Relaxed surfaces of CdTe (Pnnm)

Miller indices refer to the conventional cell with roughly a = 7.5 Å, b = 24.0 Å, c = 4.6 Å. A slab's termination, or an adsorbate's site, needn't be the most stable one. Unless it was free, the lattice is the bulk crystal's, which may come from another functional.

A (301) slab (60 Cd and 60 Te atoms), relaxed in r2SCAN+rVV10 with the first 44 atoms held:
120
Lattice="15.7684 0 0 0 24.0449 0 0 0 26.2576" pbc="T T F"
Te 8.464 5.272 11.281
Te 0.58 6.751 11.281
Te 8.642 13.269 11.608
Te 0.758 22.798 11.608
Te 0.797 14.798 11.679
Te 8.681 21.269 11.679
Cd 14.04 13.588 11.867
Cd 6.155 22.479 11.867
Cd 6.202 14.619 11.952
Cd 14.086 21.448 11.952
Cd 8.908 2.597 12.096
Cd 1.024 9.426 12.096
Cd 1.071 1.566 12.181
Cd 8.955 10.457 12.181
Te 6.468 1.247 12.441
Te 14.313 2.776 12.369
Te 6.429 9.247 12.369
Te 14.352 10.776 12.441
Te 6.646 17.294 12.768
Te 14.53 18.773 12.768
Cd 12.049 17.452 13.037
Cd 4.165 18.615 13.037
Cd 14.777 5.43 13.22
Cd 6.893 6.593 13.22
Te 4.412 5.272 13.49
Te 12.296 6.751 13.49
Te 4.59 13.269 13.817
Te 12.475 22.798 13.817
Te 12.513 14.798 13.888
Te 4.629 21.269 13.888
Cd 9.988 13.588 14.076
Cd 2.104 22.479 14.076
Cd 2.15 14.619 14.161
Cd 10.034 21.448 14.161
Cd 4.856 2.597 14.305
Cd 12.741 9.426 14.305
Cd 12.787 1.566 14.39
Cd 4.903 10.457 14.39
Te 2.416 1.247 14.65
Te 10.262 2.776 14.578
Te 2.377 9.247 14.578
Te 10.3 10.776 14.65
Te 2.594 17.294 14.977
Te 10.479 18.773 14.977
Te 1.145 13.355 7.196
Te 9.029 22.712 7.196
Te 6.407 2.693 7.79
Te 14.291 9.329 7.79
Te 14.974 17.477 8.134
Te 7.09 18.59 8.134
Cd 14.802 14.737 8.277
Cd 6.918 21.33 8.277
Cd 8.56 1.14 8.394
Cd 0.676 10.882 8.394
Te 12.254 5.427 8.806
Te 4.37 6.595 8.806
Cd 6.573 5 9.284
Cd 14.457 7.023 9.284
Te 12.71 13.231 9.34
Te 5.158 14.586 9.322
Cd 4.952 17.315 9.297
Cd 12.836 18.752 9.297
Te 13.042 21.481 9.322
Te 4.826 22.836 9.34
Cd 2.518 13.842 9.607
Cd 10.403 22.225 9.607
Cd 4.981 1.716 10.044
Te 2.37 2.679 9.989
Te 10.254 9.344 9.989
Cd 12.865 10.307 10.044
Cd 12.449 3.192 10.313
Cd 4.565 8.831 10.313
Te 10.576 1.148 10.365
Te 2.692 10.874 10.365
Cd 10.65 14.694 10.378
Cd 2.766 21.374 10.378
Te 10.694 17.438 10.539
Te 2.809 18.63 10.539
Cd 0.204 17.405 10.751
Cd 8.088 18.662 10.751
Cd 3.038 5.211 10.919
Cd 10.922 6.811 10.919
Cd 8.02 17.234 15.338
Cd 0.136 18.834 15.338
Cd 10.855 5.383 15.506
Cd 2.971 6.64 15.506
Te 0.365 5.415 15.719
Te 8.249 6.607 15.719
Cd 0.408 2.671 15.88
Cd 8.292 9.351 15.88
Te 0.482 13.171 15.893
Cd 14.378 15.214 15.945
Cd 6.494 20.853 15.945
Te 8.366 22.896 15.893
Cd 6.078 13.738 16.214
Cd 13.962 22.329 16.214
Te 8.688 14.701 16.269
Te 0.804 21.366 16.269
Cd 8.54 1.82 16.65
Cd 0.656 10.203 16.65
Te 14.116 1.209 16.918
Te 5.901 2.564 16.935
Te 13.785 9.459 16.935
Te 6.232 10.813 16.918
Cd 6.106 5.293 16.96
Cd 13.991 6.73 16.96
Cd 4.486 17.022 16.974
Cd 12.37 19.045 16.974
Te 14.572 17.45 17.451
Te 6.688 18.618 17.451
Cd 2.498 13.163 17.864
Cd 10.382 22.905 17.864
Cd 12.025 2.715 17.98
Cd 4.141 9.308 17.98
Te 11.852 5.455 18.124
Te 3.968 6.568 18.124
Te 4.652 14.716 18.468
Te 12.536 21.352 18.468
Te 9.914 1.333 19.062
Te 2.029 10.69 19.062

A (010) slab (12 Cd and 12 Te atoms), relaxed in r2SCAN+rVV10:
24
Lattice="4.6149 0 0 0 7.5479 0 0 0 35.9313" pbc="T T F"
Te 0 1.935 7.034
Cd 0 4.45 8.043
Cd 2.307 1.265 8.494
Te 2.307 5.894 8.691
Te 2.307 2.107 11.215
Cd 2.307 4.938 11.371
Cd 0 1.17 12.54
Te 0 5.89 12.69
Te 0 2.128 15.197
Cd 0 4.953 15.362
Cd 2.307 1.089 16.409
Te 2.307 5.824 16.708
Te 2.307 1.724 19.223
Cd 2.307 6.459 19.523
Cd 0 2.595 20.569
Te 0 5.42 20.734
Te 0 1.658 23.241
Cd 0 6.378 23.391
Cd 2.307 2.61 24.56
Te 2.307 5.441 24.716
Te 2.307 1.654 27.24
Cd 2.307 6.282 27.438
Cd 0 3.098 27.889
Te 0 5.612 28.897

A (110) slab (24 Cd and 24 Te atoms), relaxed in r2SCAN+rVV10 with the first 20 atoms held:
48
Lattice="4.6149 0 0 0 25.2018 0 0 0 28.7476" pbc="T T F"
Cd 0 6.221 11.661
Te 0 9.051 11.745
Te 2.307 19.134 12.06
Cd 2.307 21.957 12.19
Te 2.307 5.192 12.891
Cd 2.307 13.866 13.216
Cd 0 18.293 13.418
Te 0 15.414 13.638
Te 0 1.237 13.723
Cd 2.307 2.704 14.356
Cd 0 10.047 14.391
Te 2.307 11.592 14.903
Te 2.307 22.652 14.931
Cd 0 24.197 15.442
Cd 2.307 6.338 15.478
Te 0 7.805 16.111
Te 0 18.83 16.196
Cd 0 15.951 16.415
Cd 2.307 20.378 16.618
Te 2.307 3.85 16.943
Te 2.307 9.47 7.645
Te 2.307 20.433 7.563
Cd 0 8.071 8.213
Te 0 16.724 8.601
Cd 0 21.364 8.724
Te 0 5.364 8.915
Cd 2.307 18.166 9.277
Te 2.307 1.303 9.495
Cd 2.307 3.995 9.777
Cd 0 14.452 10.035
Cd 2.307 10.056 10.396
Te 2.307 12.928 10.553
Cd 0 0.676 10.933
Te 0 22.985 10.998
Te 2.307 14.939 17.618
Cd 2.307 11.844 17.748
Te 0 0.077 18.083
Cd 0 3.153 18.401
Cd 2.307 23.816 18.454
Cd 0 8.545 18.988
Te 0 11.379 19.168
Cd 0 19.573 19.333
Te 2.307 21.21 19.407
Cd 2.307 16.475 19.862
Te 2.307 7.734 20.333
Cd 2.307 5.048 20.652
Te 0 3.476 21.104
Te 0 17.47 21.078

A (110) slab (36 Cd and 36 Te atoms), relaxed in r2SCAN+rVV10 with the first 18 atoms held:
72
Lattice="4.6149 0 0 0 25.2018 0 0 0 35.949" pbc="T T F"
Cd 0 24.197 15.442
Cd 2.307 6.338 15.478
Te 0 7.805 16.111
Te 0 18.83 16.196
Cd 0 15.951 16.415
Cd 2.307 20.378 16.618
Te 2.307 3.85 16.943
Cd 2.307 12.287 17.644
Te 2.307 15.11 17.774
Te 0 25.193 18.088
Cd 0 2.822 18.173
Cd 0 8.481 18.862
Te 0 11.311 18.947
Te 2.307 21.395 19.262
Cd 2.307 24.218 19.391
Te 2.307 7.453 20.092
Cd 2.307 16.127 20.417
Cd 0 20.553 20.62
Te 2.307 20.501 7.505
Te 2.307 9.476 7.616
Cd 0 8.062 8.158
Te 0 16.75 8.487
Cd 0 21.396 8.704
Te 0 5.389 8.954
Cd 2.307 18.205 9.17
Te 2.307 1.289 9.497
Cd 2.307 3.98 9.777
Cd 0 14.538 10.002
Cd 2.307 10.169 10.333
Te 2.307 13.013 10.55
Cd 0 0.593 10.917
Te 0 22.923 11.039
Cd 0 6.381 11.655
Te 0 9.197 11.717
Te 2.307 19.05 11.979
Cd 2.307 21.853 12.236
Te 2.307 5.197 12.834
Cd 2.307 13.847 13.251
Cd 0 18.333 13.387
Te 0 15.42 13.629
Te 0 1.244 13.706
Cd 2.307 2.674 14.378
Cd 0 10.062 14.419
Te 2.307 11.581 14.917
Te 2.307 22.656 14.974
Te 0 17.715 20.716
Te 0 3.538 20.891
Cd 2.307 5.002 21.536
Cd 0 12.266 21.643
Te 2.307 13.853 22.078
Te 2.307 24.972 22.137
Cd 0 1.362 22.63
Cd 2.307 8.682 22.698
Te 0 10.09 23.425
Cd 0 18.035 23.508
Te 0 21.06 23.498
Cd 2.307 22.698 23.771
Te 2.307 6.108 24.11
Te 2.307 17.172 24.8
Cd 2.307 14.099 24.932
Te 0 2.366 25.288
Cd 0 5.438 25.578
Cd 2.307 0.915 25.712
Cd 0 10.852 26.295
Te 0 13.682 26.371
Cd 0 21.855 26.527
Te 2.307 23.495 26.589
Cd 2.307 18.76 27.017
Te 2.307 10.034 27.635
Cd 2.307 7.339 27.871
Te 0 5.76 28.283
Te 0 19.73 28.25

A (010) slab (36 Cd and 36 Te atoms), relaxed in r2SCAN+rVV10:
72
Lattice="7.5479 0 0 0 27.7458 0 0 0 23.941" pbc="T T F"
Te 5.392 0.05 6.995
Te 5.467 4.698 6.998
Te 5.928 9.33 6.953
Te 5.929 13.923 6.995
Te 5.855 18.571 6.998
Te 5.394 23.203 6.953
Cd 2.908 4.401 7.884
Cd 0.866 18.274 7.884
Cd 0.88 9.319 7.976
Cd 0.886 13.844 8.02
Cd 2.894 23.191 7.976
Cd 2.888 27.717 8.02
Cd 6.039 2.373 8.447
Cd 5.283 16.245 8.447
Cd 5.233 7.108 8.516
Cd 5.257 11.612 8.454
Cd 6.088 20.981 8.516
Cd 6.065 25.484 8.454
Te 1.411 2.254 8.701
Te 2.317 7.049 8.737
Te 2.341 11.574 8.721
Te 2.363 16.127 8.701
Te 1.457 20.921 8.737
Te 1.433 25.447 8.721
Te 5.31 2.322 11.186
Te 6.094 7.017 11.218
Te 6.084 11.603 11.184
Te 6.012 16.194 11.186
Te 5.228 20.89 11.218
Te 5.238 25.476 11.184
Cd 2.456 2.234 11.347
Cd 1.318 16.107 11.347
Cd 1.372 6.998 11.391
Cd 1.366 11.578 11.407
Cd 2.402 20.871 11.391
Cd 2.408 25.451 11.407
Cd 5.14 9.317 12.534
Cd 6.182 23.19 12.534
Cd 6.176 0.023 12.55
Cd 5.092 4.787 12.594
Cd 5.146 13.896 12.55
Cd 6.23 18.66 12.594
Te 1.454 0.005 12.723
Te 2.32 13.878 12.723
Te 2.238 4.7 12.755
Te 2.31 9.291 12.757
Te 1.536 18.573 12.755
Te 1.464 23.164 12.757
Te 6.136 4.767 15.24
Te 6.115 9.32 15.22
Te 6.091 13.846 15.204
Te 5.185 18.64 15.24
Te 5.207 23.193 15.22
Te 5.231 27.719 15.204
Cd 1.46 13.786 15.425
Cd 2.314 27.659 15.425
Cd 1.509 4.649 15.494
Cd 1.483 9.283 15.487
Cd 2.265 18.522 15.494
Cd 2.291 23.156 15.487
Cd 4.66 7.05 15.921
Cd 6.662 20.923 15.921
Cd 4.654 11.576 15.965
Cd 6.668 25.449 15.965
Cd 4.64 2.621 16.058
Cd 6.682 16.494 16.058
Te 2.081 2.323 16.943
Te 2.155 6.971 16.946
Te 1.693 16.196 16.943
Te 1.619 20.844 16.946
Te 2.154 11.564 16.988
Te 1.62 25.437 16.988

A (221) slab (48 Cd and 48 Te atoms), relaxed in r2SCAN+rVV10:
96
Lattice="11.923 0 0 -4.7782 24.7447 0 0 0 26.6194" pbc="T T F"
Te 1.552 5.128 7.197
Te 11.556 0.982 7.85
Te -2.031 11.847 7.868
Te 7.49 7.645 8.028
Cd 2.058 0.156 8.511
Te 5.705 3.604 8.497
Cd 9.706 9.126 8.615
Te 5.639 21.391 8.617
Cd 0.519 3.426 9.04
Cd 7.956 5.111 9.081
Te 3.768 17.148 9.14
Cd 1.796 6.894 9.156
Te -0.498 23.723 9.415
Cd 6.071 1.121 9.531
Cd 7.943 12.483 9.611
Te 2.174 12.963 9.564
Te -2.028 19.829 9.737
Cd 3.749 19.834 9.838
Cd 5.822 23.937 9.829
Cd -0.277 11.816 10.104
Cd -2.866 17.347 10.126
Te 0.043 8.829 10.233
Cd 1.817 15.588 10.319
Cd 6.421 8.264 10.532
Te 10.2 4.509 10.579
Te 7.669 15.14 10.702
Cd 7.388 20.729 10.725
Cd 4.645 4.214 11.043
Te 3.948 6.96 11.033
Te 6.001 11.104 10.967
Te 8.269 0.308 11.052
Te 2.256 2.71 11.363
Cd 5.221 16.543 11.446
Te 1.868 20.799 11.657
Cd -1.823 24.705 11.77
Cd -1.301 7.002 11.904
Cd 3.59 12.419 11.897
Te -4.275 23.307 12.007
Te -0.077 16.519 12.141
Cd -0.541 19.398 12.111
Cd 9.008 2.7 12.361
Te -1.634 12.163 12.589
Te 6.131 18.968 12.629
Te 8.148 7.957 12.813
Cd -2.341 14.861 12.87
Cd 2.316 23.34 12.936
Cd 7.849 10.782 13.122
Te 6.519 3.781 13.229
Te 4.243 14.755 13.39
Cd 2.913 7.755 13.497
Cd 1.181 3.675 13.75
Cd 3.668 19.941 13.684
Te 2.614 10.579 13.807
Te 0.473 6.373 14.031
Te -0.147 24.313 13.99
Cd 1.754 15.836 14.258
Te 10.839 2.017 14.478
Cd 6.525 23.883 14.508
Te -1.664 19.973 14.612
Cd 7.173 6.117 14.723
Cd 0.14 11.534 14.715
Cd 7.807 18.576 14.85
Te 4.116 22.482 14.962
Cd 5.541 1.993 15.174
Te 8.507 15.826 15.257
Te 6.814 11.576 15.587
Cd 6.117 14.323 15.577
Te 2.493 18.228 15.567
Te 4.761 7.432 15.653
Te 3.094 3.397 15.917
Cd -1.404 22.552 15.894
Te 0.562 14.027 16.041
Cd 4.341 10.272 16.087
Cd 8.946 2.949 16.3
Te -1.204 9.707 16.386
Cd 1.706 1.189 16.494
Cd -0.884 6.721 16.516
Cd 0.162 19.344 16.79
Cd 2.235 23.447 16.781
Te -3.911 23.452 16.882
Cd 2.82 6.053 17.009
Te 8.588 5.574 17.055
Cd 4.692 17.415 17.088
Te 6.482 19.558 17.204
Te 6.994 1.388 17.479
Cd 8.966 11.643 17.463
Cd 2.807 13.426 17.539
Cd -1.679 15.11 17.58
Cd 1.056 9.41 18.004
Te 0.345 21.89 18.002
Te 5.057 14.932 18.122
Cd -3.218 18.38 18.108
Te 3.272 10.891 18.592
Te 0.871 6.689 18.751
Te -0.794 17.554 18.77
Te 9.21 13.408 19.422

A (001) slab (36 Cd and 36 Te atoms), relaxed in r2SCAN+rVV10:
72
Lattice="7.5479 0 0 0 24.0449 0 0 0 25.9171" pbc="T T F"
Te 5.383 2.577 6.948
Te 5.4 10.594 6.932
Te 2.148 13.451 6.932
Te 2.165 21.468 6.948
Te 1.6 5.47 6.964
Te 5.948 18.575 6.964
Cd 2.719 10.836 7.731
Cd 4.829 13.209 7.731
Cd 2.813 3.131 7.764
Cd 6.574 4.919 7.791
Cd 0.974 19.126 7.791
Cd 4.735 20.914 7.764
Cd 6.196 9.457 9.327
Cd 1.352 14.588 9.327
Cd 6.238 1.518 9.377
Cd 2.47 6.556 9.387
Cd 5.078 17.489 9.387
Cd 1.31 22.527 9.377
Te 1.554 1.361 9.515
Te 5.309 6.723 9.512
Te 2.239 17.322 9.512
Te 5.994 22.684 9.515
Te 1.486 9.228 9.574
Te 6.062 14.817 9.574
Te 5.383 10.686 11.742
Te 2.165 13.359 11.742
Te 5.294 2.721 11.753
Te 1.526 5.322 11.768
Cd 6.238 5.395 11.839
Cd 1.31 18.65 11.839
Te 6.022 18.723 11.768
Te 2.254 21.324 11.753
Cd 2.461 2.649 11.854
Cd 2.547 10.517 11.857
Cd 5.001 13.528 11.857
Cd 5.087 21.396 11.854
Cd 6.321 1.505 14.06
Cd 2.464 6.627 14.078
Te 5.3 6.701 14.149
Cd 6.235 9.374 14.063
Cd 1.313 14.671 14.063
Te 2.248 17.344 14.149
Cd 5.084 17.418 14.078
Cd 1.227 22.54 14.06
Te 1.609 1.337 14.175
Te 1.52 9.301 14.164
Te 6.028 14.743 14.164
Te 5.938 22.708 14.175
Te 5.259 2.794 16.343
Te 2.288 21.251 16.343
Te 1.535 5.3 16.405
Te 5.328 10.661 16.402
Te 2.22 13.384 16.402
Te 6.013 18.745 16.405
Cd 6.244 5.467 16.53
Cd 2.464 10.504 16.54
Cd 5.084 13.541 16.54
Cd 1.304 18.578 16.53
Cd 2.422 2.565 16.59
Cd 5.126 21.479 16.59
Cd 2.8 7.103 18.126
Cd 4.748 16.942 18.126
Cd 6.493 1.186 18.187
Cd 6.587 8.891 18.153
Cd 0.961 15.154 18.153
Cd 1.055 22.858 18.187
Te 1.626 1.428 18.985
Te 5.374 6.552 18.953
Te 1.609 9.445 18.969
Te 5.939 14.6 18.969
Te 2.174 17.493 18.953
Te 5.922 22.617 18.985
